Relaxed structures from a DFT study of the C54 TiSi2(001) / 7 atomic planes of N-terminated rock-salt TiN(111) / bcc Mo(110) junction

They can include metastable forms and reference structures, such as a clean host or a free molecule. Learned potentials proposed many of the starting structures, and made any amorphous part.

The stack (Mo98N72Si68Ti88), relaxed in r2SCAN under constraints:
326
Lattice="8.1175 0 0 -3.7439 17.0986 0 0 0 41" pbc="T T F"
Ti 2.052 1.221 6.5
Si 4.787 1.224 6.508
Si 7.434 1.219 6.508
Si 0.773 3.667 6.508
Si 3.42 3.661 6.508
Ti 6.156 3.664 6.5
Si -0.594 6.104 6.508
Ti 2.142 6.107 6.5
Si 4.877 6.109 6.508
Ti -1.872 8.549 6.5
Si 3.51 8.547 6.508
Si 0.863 8.552 6.508
Si -0.504 10.989 6.508
Ti 2.232 10.992 6.5
Si 4.967 10.995 6.508
Ti -1.782 13.435 6.5
Si 0.953 13.437 6.508
Si 3.6 13.432 6.508
Si -3.06 15.88 6.508
Si -0.414 15.875 6.508
Ti 2.322 15.877 6.5
Ti 0 0 8.638
Si 2.735 0.003 8.63
Si 1.368 2.44 8.63
Ti 4.104 2.443 8.638
Si 6.839 2.445 8.63
Ti 0.09 4.885 8.638
Si 2.825 4.888 8.63
Si 5.472 4.883 8.63
Si -1.188 7.331 8.63
Si 1.458 7.325 8.63
Ti 4.194 7.328 8.638
Ti 0.18 9.771 8.638
Si 2.915 9.773 8.63
Si 5.562 9.768 8.63
Si -1.099 12.216 8.63
Si 1.548 12.211 8.63
Ti 4.284 12.213 8.638
Si -2.465 14.653 8.63
Ti 0.27 14.656 8.638
Si 3.005 14.659 8.63
Si 1.638 17.096 8.63
Si 0.791 6.12 10.71
Si 3.523 6.061 10.703
Si -0.574 8.542 10.722
Ti 2.162 8.592 10.746
Ti -1.832 10.98 10.736
Si 3.378 1.17 10.775
Ti 6.113 1.205 10.75
Si 0.728 1.268 10.788
Ti 2.138 3.624 10.77
Si 4.895 3.61 10.799
Si -0.629 3.669 10.776
Ti 6.212 6.105 10.824
Si 4.931 8.53 10.797
Si 3.546 10.988 10.796
Si 0.881 11.069 10.771
Si -0.486 13.431 10.794
Ti 2.254 13.43 10.764
Si 4.979 13.48 10.752
Ti -1.757 15.903 10.817
Si 0.998 15.879 10.775
Si 3.608 15.908 10.816
Si 1.354 4.941 12.711
Si 2.974 7.274 12.675
Si -2.609 12.221 12.742
Ti 0.297 7.444 12.813
Si -1.166 9.668 12.849
Si 2.978 2.37 12.94
Ti 4.065 4.847 12.855
Si 1.423 9.888 12.891
Si 2.876 12.163 12.906
Si -1.035 14.65 12.905
Si 1.574 14.655 12.868
Ti 4.334 14.675 12.938
Ti 0.372 17.083 12.938
Si 6.774 0.106 13.041
Si 1.2 0.155 12.974
Si 5.522 2.381 12.998
Ti 0.046 2.523 12.953
Si 6.671 4.652 13.009
Si 5.746 7.485 13.006
Ti 4.221 9.734 12.982
Ti 0.11 12.2 13.033
Ti 2.151 6.148 14.785
Si 1.765 8.554 14.807
Si 2.772 3.764 14.865
Si 4.204 7.946 14.935
Si -1.22 10.741 14.949
Ti -1.903 13.262 14.925
Si 0.225 4.26 14.964
Si 5.11 5.65 14.956
Si -0.615 6.598 14.959
Si 4.613 11.277 14.981
Si 3.595 13.413 14.957
Si -2.498 15.82 14.951
Ti 2.35 15.637 15.055
Ti 2.021 1.327 15.156
Si 0.818 13.341 15.209
Ti 2.154 11.018 15.251
Si -0.072 16.339 15.311
Ti 7.011 1.314 15.509
N 0.56 14.878 16.234
N 2.909 3.255 16.533
N 1.644 9.227 16.453
N 3.432 0.45 16.598
N 0.573 1.479 16.598
N 5.87 2.386 16.62
N 5.191 5.292 16.65
N -0.676 7.17 16.604
N 4.561 8.224 16.625
N -1.196 10.102 16.572
N 3.893 11.047 16.626
N 1.068 12.152 16.588
N 3.308 13.961 16.63
N 2.753 16.793 16.61
N -0.022 4.295 16.712
N 2.274 6.265 16.736
N -2.531 15.772 16.718
N -1.828 13.004 16.821
Ti 4.684 3.593 17.634
Ti -1.824 8.486 17.634
Ti 5.169 0.827 17.726
Ti 1.712 4.651 17.696
Ti 3.972 6.529 17.731
Ti 1.077 7.547 17.655
Ti 3.388 9.443 17.725
Ti 0.473 10.422 17.691
Ti -2.483 11.354 17.728
Ti 2.277 1.783 17.812
Ti -0.569 2.752 17.841
Ti -1.202 5.581 17.773
Ti 2.767 12.342 17.825
Ti -0.149 13.198 17.844
Ti -3.07 14.183 17.8
Ti 2.19 15.182 17.841
Ti -3.723 17.007 17.838
Ti -0.873 16.074 17.942
N 3.448 4.963 18.944
N 0.536 5.946 18.942
N 5.725 6.9 18.936
N 2.807 7.851 18.947
N -0.108 8.805 18.91
N 5.101 9.749 18.946
N 2.18 10.708 18.95
N 6.982 1.166 19.045
N 4.072 2.116 18.981
N 1.168 3.076 19.015
N 6.336 4.018 18.975
N -0.728 11.653 19
N 4.488 12.596 19.031
N 1.569 13.572 19.048
N 0.944 16.377 19.025
N 1.777 0.221 19.071
N -1.348 14.481 19.081
N 3.863 15.432 19.069
Ti 3.544 0.543 20.239
Ti 5.818 2.444 20.219
Ti 2.895 3.407 20.174
Ti -0.03 4.33 20.188
Ti 5.156 5.287 20.166
Ti 2.225 6.263 20.167
Ti -0.679 7.204 20.169
Ti 4.544 8.15 20.17
Ti 1.603 9.103 20.16
Ti -1.296 10.046 20.162
Ti 3.885 10.995 20.199
Ti 0.997 11.945 20.233
Ti -1.92 12.914 20.243
Ti 3.272 13.84 20.242
Ti 0.636 1.481 20.278
Ti 0.378 14.804 20.263
Ti -2.556 15.749 20.274
Ti 2.656 16.703 20.258
N 4.618 3.713 21.435
N 1.708 4.665 21.42
N -1.215 5.619 21.402
N 3.974 6.562 21.4
N 1.056 7.521 21.4
N 6.254 8.471 21.4
N 3.335 9.404 21.427
N 0.425 10.355 21.435
N 5.255 0.859 21.51
N 2.352 1.814 21.483
N -0.574 2.76 21.465
N 5.631 11.297 21.466
N 2.733 12.249 21.491
N -0.178 13.198 21.508
N -3.085 14.142 21.532
N 2.132 15.103 21.528
N -0.778 16.052 21.532
N -3.697 17.002 21.533
Ti 4.079 2.136 22.648
Ti 1.158 3.105 22.638
Ti 6.36 4.061 22.616
Ti 3.454 4.993 22.605
Ti 0.52 5.943 22.588
Ti 5.711 6.886 22.584
Ti 2.788 7.822 22.592
Ti -0.139 8.759 22.585
Ti 5.075 9.691 22.627
Ti 2.154 10.65 22.65
Ti 1.821 0.227 22.73
Ti 7.011 1.191 22.692
Ti -0.742 11.589 22.671
Ti 4.471 12.533 22.713
Ti 1.573 13.496 22.705
Ti -1.312 14.447 22.746
Ti 3.902 15.409 22.745
Ti 0.987 16.367 22.747
N 5.146 5.309 23.845
N 2.203 6.238 23.835
N -0.736 7.167 23.838
N 4.446 8.096 23.849
N 3.588 0.581 23.945
N 0.66 1.543 23.914
N 5.839 2.497 23.882
N 2.906 3.435 23.864
N -0.033 4.378 23.853
N 1.518 9.03 23.851
N -1.389 9.964 23.869
N 3.817 10.902 23.884
N 0.919 11.854 23.901
N -1.965 12.812 23.927
N 3.262 13.775 23.937
N 0.403 14.746 23.965
N -2.492 15.715 23.968
N 2.749 16.704 23.958
Mo 1.695 4.684 25.143
Mo 6.857 5.603 25.138
Mo 3.898 6.519 25.129
Mo 0.948 7.445 25.126
Mo 6.12 8.376 25.133
Mo 3.181 9.315 25.137
Mo 0.266 10.26 25.145
Mo 5.475 11.214 25.135
Mo 2.576 12.183 25.131
Mo -0.305 13.169 25.135
Mo 4.923 14.147 25.145
Mo -0.793 16.128 25.141
Mo 0.114 0.003 25.168
Mo 5.352 0.961 25.177
Mo 2.435 1.901 25.177
Mo -0.522 2.837 25.16
Mo 4.649 3.763 25.156
Mo 2.086 15.15 25.152
Mo 4.09 1.586 27.441
Mo 1.076 2.442 27.418
Mo 6.189 3.303 27.407
Mo 3.192 4.165 27.398
Mo 0.202 5.028 27.392
Mo 5.332 5.892 27.395
Mo 2.342 6.755 27.399
Mo -0.652 7.613 27.411
Mo 4.465 8.461 27.426
Mo 1.459 9.305 27.446
Mo 7.116 0.73 27.462
Mo -1.555 10.15 27.46
Mo 3.538 10.997 27.468
Mo 0.497 11.848 27.468
Mo -2.562 12.702 27.469
Mo 2.483 13.559 27.474
Mo -0.618 14.422 27.487
Mo 4.421 15.282 27.509
Mo 1.343 16.132 27.503
Mo -1.701 16.981 27.487
Mo 0.613 0.333 29.709
Mo 5.697 1.183 29.701
Mo 2.668 2.033 29.689
Mo -0.356 2.883 29.678
Mo 4.742 3.734 29.67
Mo 1.725 4.586 29.664
Mo 6.829 5.438 29.664
Mo 3.815 6.288 29.665
Mo 0.801 7.139 29.669
Mo 5.903 7.991 29.677
Mo 2.883 8.845 29.684
Mo -0.142 9.699 29.691
Mo 4.946 10.554 29.695
Mo 1.912 11.41 29.698
Mo -1.125 12.269 29.701
Mo 3.956 13.127 29.704
Mo 0.92 13.988 29.705
Mo -2.121 14.85 29.711
Mo 2.953 15.713 29.712
Mo -0.091 16.574 29.714
Mo 7.26 0.736 31.923
Mo 4.232 1.591 31.923
Mo 1.203 2.446 31.923
Mo 6.292 3.301 31.923
Mo 3.264 4.156 31.923
Mo 0.236 5.01 31.923
Mo 5.325 5.865 31.923
Mo 2.297 6.72 31.923
Mo -0.732 7.575 31.923
Mo 4.358 8.43 31.923
Mo 1.329 9.285 31.923
Mo -1.699 10.14 31.923
Mo 3.39 10.995 31.923
Mo 0.362 11.85 31.923
Mo -2.667 12.705 31.923
Mo 2.423 13.56 31.923
Mo -0.606 14.415 31.923
Mo 4.483 15.27 31.923
Mo 1.455 16.125 31.923
Mo -1.573 16.98 31.923
Mo 0.657 0.308 34.164
Mo 5.746 1.163 34.164
Mo 2.717 2.018 34.164
Mo -0.311 2.873 34.164
Mo 4.778 3.728 34.164
Mo 1.75 4.583 34.164
Mo 6.839 5.438 34.164
Mo 3.811 6.293 34.164
Mo 0.782 7.148 34.164
Mo 5.872 8.003 34.164
Mo 2.843 8.858 34.164
Mo -0.185 9.713 34.164
Mo 4.904 10.568 34.164
Mo 1.876 11.422 34.164
Mo -1.152 12.277 34.164
Mo 3.937 13.132 34.164
Mo 0.908 13.987 34.164
Mo -2.12 14.842 34.164
Mo 2.969 15.697 34.164
Mo -0.059 16.552 34.164

The stack (Mo98N72Si70Ti89), relaxed in r2SCAN under constraints:
329
Lattice="8.1175 0 0 -3.7439 17.0986 0 0 0 41" pbc="T T F"
Ti 2.052 1.221 6.5
Si 4.787 1.224 6.508
Si 7.434 1.219 6.508
Si 0.773 3.667 6.508
Si 3.42 3.661 6.508
Ti 6.156 3.664 6.5
Si -0.594 6.104 6.508
Ti 2.142 6.107 6.5
Si 4.877 6.109 6.508
Ti -1.872 8.549 6.5
Si 3.51 8.547 6.508
Si 0.863 8.552 6.508
Si -0.504 10.989 6.508
Ti 2.232 10.992 6.5
Si 4.967 10.995 6.508
Ti -1.782 13.435 6.5
Si 0.953 13.437 6.508
Si 3.6 13.432 6.508
Si -3.06 15.88 6.508
Si -0.414 15.875 6.508
Ti 2.322 15.877 6.5
Ti 0 0 8.638
Si 2.735 0.003 8.63
Si 1.368 2.44 8.63
Ti 4.104 2.443 8.638
Si 6.839 2.445 8.63
Ti 0.09 4.885 8.638
Si 2.825 4.888 8.63
Si 5.472 4.883 8.63
Si -1.188 7.331 8.63
Si 1.458 7.325 8.63
Ti 4.194 7.328 8.638
Ti 0.18 9.771 8.638
Si 2.915 9.773 8.63
Si 5.562 9.768 8.63
Si -1.099 12.216 8.63
Si 1.548 12.211 8.63
Ti 4.284 12.213 8.638
Si -2.465 14.653 8.63
Ti 0.27 14.656 8.638
Si 3.005 14.659 8.63
Si 1.638 17.096 8.63
Si 0.704 1.243 10.722
Si 3.402 1.193 10.717
Ti 6.108 1.226 10.736
Si -0.671 3.658 10.737
Ti 2.072 3.693 10.733
Ti -1.707 15.84 10.732
Si 1.031 15.876 10.74
Si 4.816 3.669 10.784
Si 3.445 6.103 10.783
Ti 6.18 6.089 10.752
Si 0.791 6.164 10.783
Si -0.569 8.565 10.828
Ti 2.167 8.556 10.786
Si 4.913 8.571 10.76
Ti -1.814 10.995 10.799
Si 0.921 10.986 10.832
Si 3.563 10.975 10.766
Si -0.443 13.379 10.796
Ti 2.3 13.449 10.765
Si 5.038 13.435 10.796
Si 3.669 15.868 10.776
Si 1.311 0.029 12.724
Si 2.808 2.405 12.716
Si 6.808 0.009 12.843
Si 5.426 7.334 12.788
Si 3.044 12.194 12.804
Si 5.432 2.45 12.876
Ti 0.065 2.484 12.867
Si 6.865 4.795 12.891
Si 1.346 4.927 12.861
Si 2.805 7.263 12.903
Ti 4.239 9.768 12.933
Si -0.996 14.606 12.902
Si 1.583 14.722 12.9
Ti 0.302 17.053 12.863
Ti 4.113 4.852 12.959
Ti 0.033 7.307 13.046
Si 1.49 9.749 12.961
Si -1.131 9.804 12.974
Si -2.439 12.302 12.957
Ti 4.354 14.696 12.961
Ti 0.322 12.227 13.066
Ti 2.06 1.232 14.837
Si 7.459 1.324 14.931
Si 1.153 3.628 14.9
Si -0.803 15.959 14.92
Si 4.76 1.063 14.962
Si 3.652 3.239 14.955
Si -1.185 6.004 14.978
Si 4.51 6.349 15.037
Ti 6.049 8.448 15.011
Si 3.394 8.489 14.985
Si 5.03 11.028 14.999
Ti 2.4 11.073 15.047
Si 3.959 13.202 15.026
Si 1.521 13.554 15.026
Si -3.258 16.283 14.99
Ti 2.014 6.031 15.104
Ti 2.361 15.989 15.086
Ti 6.163 3.525 15.216
Si 0.578 8.264 15.319
Si -0.267 11.249 15.316
Ti -1.653 13.572 15.279
N 0.14 9.757 16.277
N 1.404 4.25 16.539
N 5.051 0.268 16.554
N 7.238 2.157 16.552
N 4.409 3.269 16.616
N 6.749 5.117 16.55
N 3.74 6.038 16.638
N 0.903 7.085 16.64
N 1.771 14.461 16.558
N -0.996 15.333 16.586
N 4.118 16.267 16.636
N 3.083 8.886 16.694
N 5.392 10.671 16.698
N -0.501 12.444 16.662
N 4.752 13.511 16.65
N 2.079 1.19 16.783
N 6.052 7.904 16.878
N 2.434 11.656 16.899
Ti 0.353 0.936 17.723
Ti 2.665 2.846 17.696
Ti -0.253 3.8 17.714
Ti -0.48 17.033 17.724
Ti 5.551 1.882 17.768
Ti 4.946 4.791 17.775
Ti 2.037 5.711 17.834
Ti -0.852 6.668 17.825
Ti 3.66 10.432 17.846
Ti 0.136 14.161 17.8
Ti -2.772 15.124 17.775
Ti 2.429 16.081 17.827
Ti 4.355 7.623 17.862
Ti -1.58 9.499 17.902
Ti 0.764 11.399 17.927
Ti -2.194 12.283 17.892
Ti 3.067 13.25 17.872
Ti 1.469 8.537 17.963
N 6.136 3.48 18.948
N 6.751 0.6 18.981
N 3.831 1.554 18.953
N 0.932 2.525 18.954
N 3.22 4.424 18.993
N 0.299 5.373 19.013
N -1.595 13.896 19.035
N 3.625 14.853 19.05
N 0.702 15.787 19.001
N -2.21 16.74 18.992
N 5.494 6.332 19.057
N 2.581 7.282 19.077
N -0.333 8.232 19.074
N 4.854 9.186 19.11
N 1.942 10.123 19.131
N -0.976 11.053 19.123
N 4.222 12.008 19.113
N 1.326 12.947 19.093
Ti 5.034 0.305 20.211
Ti 2.126 1.26 20.176
Ti 7.322 2.21 20.176
Ti 4.406 3.163 20.189
Ti 1.481 4.113 20.197
Ti 6.689 5.055 20.213
Ti -0.99 15.488 20.226
Ti 4.194 16.452 20.228
Ti 3.738 6.018 20.265
Ti 0.836 6.962 20.283
Ti 6.053 7.897 20.292
Ti 3.134 8.858 20.315
Ti 0.209 9.797 20.329
Ti 5.431 10.757 20.315
Ti 2.512 11.69 20.316
Ti -0.41 12.65 20.296
Ti 4.809 13.616 20.279
Ti 1.888 14.549 20.265
N 0.396 0.947 21.443
N 5.587 1.894 21.432
N 2.676 2.834 21.435
N -0.249 3.778 21.444
N 4.951 4.739 21.462
N 2.024 5.675 21.486
N -0.896 6.629 21.518
N 4.307 7.59 21.544
N 0.162 14.252 21.531
N -2.733 15.208 21.504
N 2.469 16.143 21.475
N -0.448 17.096 21.454
N 1.381 8.545 21.561
N -1.538 9.498 21.577
N 3.671 10.452 21.591
N 0.756 11.403 21.586
N -2.151 12.357 21.573
N 3.074 13.305 21.56
Ti 6.771 0.646 22.636
Ti 3.858 1.573 22.637
Ti 0.938 2.522 22.626
Ti 6.135 3.45 22.636
Ti 3.21 4.398 22.641
Ti 0.295 5.355 22.65
Ti 5.475 6.3 22.696
Ti 2.546 7.256 22.711
Ti -0.375 8.217 22.748
Ti -1.58 13.961 22.742
Ti 3.635 14.919 22.72
Ti 0.74 15.863 22.676
Ti -2.175 16.795 22.669
Ti 4.821 9.175 22.771
Ti 1.908 10.128 22.795
Ti -0.997 11.093 22.794
Ti 4.216 12.05 22.799
Ti 1.313 13.015 22.76
N 5.125 0.375 23.895
N 2.201 1.305 23.883
N 7.387 2.234 23.882
N 4.446 3.163 23.877
N 1.503 4.098 23.883
N 6.686 5.027 23.89
N 3.741 5.963 23.913
N 0.805 6.906 23.938
N 1.97 14.65 23.948
N -0.92 15.596 23.922
N 4.286 16.542 23.91
N 5.982 7.858 23.961
N 3.055 8.821 23.995
N 0.146 9.794 24.013
N 5.386 10.779 24.013
N 2.489 11.757 24.008
N -0.377 12.73 23.986
N 4.859 13.693 23.967
Mo 3.462 0.089 25.174
Mo 0.53 1.03 25.17
Mo 5.701 1.962 25.168
Mo 2.747 2.887 25.167
Mo -0.21 3.803 25.181
Mo 4.961 4.718 25.186
Mo 2.002 5.639 25.203
Mo -0.944 6.568 25.204
Mo 4.209 7.501 25.225
Mo 1.294 8.442 25.234
Mo -1.599 9.395 25.22
Mo 3.679 10.379 25.193
Mo 0.808 11.353 25.192
Mo -2.042 12.349 25.189
Mo 3.2 13.334 25.178
Mo 0.314 14.317 25.178
Mo -2.578 15.288 25.173
Mo 2.631 16.243 25.182
Mo 4.316 2.661 27.444
Mo 1.325 3.524 27.441
Mo 6.453 4.388 27.44
Mo 3.462 5.249 27.443
Mo 5.199 0.115 27.489
Mo 2.194 0.959 27.471
Mo 7.311 1.804 27.455
Mo 0.467 6.112 27.451
Mo 5.582 6.974 27.461
Mo 2.567 7.83 27.486
Mo -0.459 8.686 27.507
Mo 4.616 9.537 27.531
Mo 1.57 10.385 27.549
Mo 3.536 12.095 27.536
Mo 0.441 12.957 27.52
Mo -2.638 13.816 27.512
Mo 2.419 14.669 27.511
Mo -0.624 15.521 27.51
Mo 4.469 16.37 27.503
Mo -1.5 11.235 27.554
Mo 3.775 0.573 29.729
Mo 0.755 1.427 29.721
Mo 5.857 2.279 29.714
Mo 2.843 3.13 29.709
Mo -0.17 3.98 29.708
Mo 4.933 4.832 29.71
Mo 1.916 5.683 29.715
Mo -1.104 6.535 29.722
Mo 3.991 7.385 29.732
Mo 0.963 8.235 29.745
Mo -1.041 13.39 29.747
Mo 4.041 14.248 29.744
Mo 1.004 15.106 29.742
Mo -2.03 15.963 29.739
Mo 3.057 16.817 29.735
Mo 6.046 9.085 29.753
Mo 3.007 9.942 29.758
Mo -0.036 10.803 29.758
Mo 5.037 11.666 29.755
Mo 1.996 12.528 29.751
Mo 5.33 0.132 31.967
Mo 2.302 0.987 31.967
Mo 7.391 1.842 31.967
Mo 4.363 2.697 31.967
Mo 1.335 3.552 31.967
Mo 6.424 4.407 31.967
Mo 3.395 5.262 31.967
Mo 0.367 6.117 31.967
Mo 5.456 6.972 31.967
Mo 2.428 7.827 31.967
Mo -0.6 8.682 31.967
Mo 4.489 9.537 31.967
Mo 1.461 10.392 31.967
Mo -1.568 11.247 31.967
Mo 3.521 12.102 31.967
Mo 0.493 12.956 31.967
Mo -2.535 13.811 31.967
Mo 2.554 14.666 31.967
Mo -0.474 15.521 31.967
Mo -3.503 16.376 31.967
Mo 3.816 0.56 34.208
Mo 0.788 1.415 34.208
Mo 5.877 2.27 34.208
Mo 2.849 3.125 34.208
Mo -0.18 3.98 34.208
Mo 4.91 4.835 34.208
Mo 1.881 5.69 34.208
Mo -1.147 6.544 34.208
Mo 3.942 7.399 34.208
Mo 0.914 8.254 34.208
Mo 6.003 9.109 34.208
Mo 2.975 9.964 34.208
Mo -0.054 10.819 34.208
Mo 5.036 11.674 34.208
Mo 2.007 12.529 34.208
Mo -1.021 13.384 34.208
Mo 4.068 14.239 34.208
Mo 1.04 15.094 34.208
Mo -1.989 15.949 34.208
Mo 3.101 16.804 34.208
